Relaxed surfaces of LaMnTi2O6 (P42/nmc)

Miller indices refer to the conventional cell with roughly a = 7.7 Å, c = 7.7 Å. A slab's termination, or an adsorbate's site, needn't be the most stable one. Unless it was free, the lattice is the bulk crystal's, which may come from another functional.

A (100) slab (16 La, 16 Mn, 96 O and 32 Ti atoms, net moment 15.8 μB), relaxed in r2SCAN with the first 64 atoms held:
160
Lattice="7.8025 0 0 0 15.2876 0 0 0 30.9276" pbc="T T F"
O 4.141 1.911 13.139
O 4.141 9.555 13.139
O 5.852 4.223 13.152
O 0.516 5.733 13.213
O 5.852 7.243 13.152
O 5.852 11.866 13.152
O 0.516 13.377 13.213
O 5.852 14.887 13.152
Ti 0 0 13.553
Ti 3.901 0 13.553
Ti 0 3.822 13.553
Ti 3.901 3.822 13.553
Ti 0 7.644 13.553
Ti 3.901 7.644 13.553
Ti 0 11.466 13.553
Ti 3.901 11.466 13.553
O 7.286 1.911 13.893
O 7.286 9.555 13.893
O 1.951 0.401 13.953
O 1.951 3.421 13.953
O 3.662 5.733 13.967
O 1.951 8.044 13.953
O 1.951 11.065 13.953
O 3.662 13.377 13.967
O 4.417 0.34 15.464
Mn 1.951 1.911 15.464
Mn 5.852 1.911 15.464
O 4.417 3.482 15.464
O 7.563 4.236 15.464
La 1.766 5.733 15.464
La 5.668 5.733 15.464
O 7.563 7.23 15.464
O 4.417 7.984 15.464
Mn 1.951 9.555 15.464
Mn 5.852 9.555 15.464
O 4.417 11.126 15.464
O 7.563 11.88 15.464
La 1.766 13.377 15.464
La 5.668 13.377 15.464
O 7.563 14.873 15.464
O 1.951 0.401 16.974
O 7.286 1.911 17.035
O 1.951 3.421 16.974
O 3.662 5.733 16.961
O 1.951 8.044 16.974
O 7.286 9.555 17.035
O 1.951 11.065 16.974
O 3.662 13.377 16.961
Ti 0 0 17.375
Ti 3.901 0 17.375
Ti 0 3.822 17.375
Ti 3.901 3.822 17.375
Ti 0 7.644 17.375
Ti 3.901 7.644 17.375
Ti 0 11.466 17.375
Ti 3.901 11.466 17.375
O 0.516 5.733 17.715
O 0.516 13.377 17.715
O 4.141 1.911 17.789
O 5.852 4.223 17.775
O 5.852 7.243 17.775
O 4.141 9.555 17.789
O 5.852 11.866 17.775
O 5.852 14.887 17.775
O 7.589 11.927 7.826
O 7.607 14.75 7.834
O 4.213 8.191 7.94
O 4.306 11.186 7.902
La 5.78 13.313 7.997
La 1.666 13.389 7.953
Mn 2.763 9.562 8.219
Mn 5.56 9.619 8.26
O 3.612 5.676 9.274
O 1.954 11.128 9.314
O 3.636 13.438 9.308
O 1.923 0.249 9.39
O 7.414 1.986 9.442
O 1.852 8.126 9.383
O 7.21 9.523 9.362
O 1.932 3.494 9.541
Ti 0.017 0.203 9.561
Ti 4.007 7.395 9.639
Ti 0.025 11.386 9.674
Ti 3.822 0.036 9.824
Ti 0.172 3.818 9.82
Ti 0.108 7.603 9.799
Ti 3.907 11.602 9.827
Ti 3.877 3.947 9.898
O 5.825 14.96 9.996
O 4.072 1.936 10.077
O 0.314 5.732 10.085
O 4.127 9.607 10.138
O 5.849 11.912 10.124
O 0.449 13.329 10.114
O 5.763 4.101 10.2
O 5.804 7.29 10.177
O 0.197 0.398 11.611
La 2.105 1.901 11.643
La 6.016 1.925 11.583
Mn 6.028 5.705 11.58
Mn 1.912 5.802 11.582
O 3.354 7.305 11.604
O 0.236 8.052 11.639
La 2.157 9.536 11.646
O 0.219 11.014 11.626
Mn 1.9 13.41 11.623
Mn 6.232 13.439 11.601
O 0.234 3.438 11.65
O 3.366 4.194 11.676
La 6.018 9.525 11.654
O 3.321 11.831 11.667
O 3.362 14.959 11.652
O 0.236 0.408 19.288
La 2.157 1.892 19.282
La 6.018 1.881 19.273
O 0.219 3.371 19.301
O 3.321 4.187 19.261
Mn 1.9 5.766 19.304
Mn 6.232 5.795 19.326
O 3.362 7.315 19.275
O 0.197 8.042 19.316
La 2.105 9.545 19.285
La 6.016 9.569 19.345
O 0.234 11.082 19.277
O 3.366 11.838 19.251
Mn 6.028 13.348 19.348
Mn 1.912 13.446 19.345
O 3.354 14.949 19.323
O 5.763 11.745 20.728
O 4.127 1.963 20.79
O 5.849 4.269 20.804
O 0.449 5.686 20.813
O 0.314 13.376 20.842
O 5.804 14.934 20.751
O 5.825 7.316 20.932
O 4.072 9.58 20.85
Ti 3.877 11.59 21.029
Ti 3.907 3.958 21.1
Ti 3.822 7.68 21.104
Ti 0.172 11.462 21.107
Ti 0.108 15.247 21.129
Ti 0.025 3.742 21.254
Ti 4.007 15.038 21.289
Ti 0.017 7.847 21.366
O 1.932 11.138 21.386
O 1.852 0.482 21.544
O 1.923 7.892 21.537
O 7.414 9.63 21.486
O 7.21 1.88 21.565
O 1.954 3.484 21.614
O 3.636 5.794 21.62
O 3.612 13.32 21.653
Mn 2.763 1.919 22.708
Mn 5.56 1.975 22.668
La 5.78 5.669 22.931
O 4.213 0.547 22.987
O 4.306 3.543 23.026
La 1.666 5.745 22.975
O 7.589 4.283 23.102
O 7.607 7.106 23.094
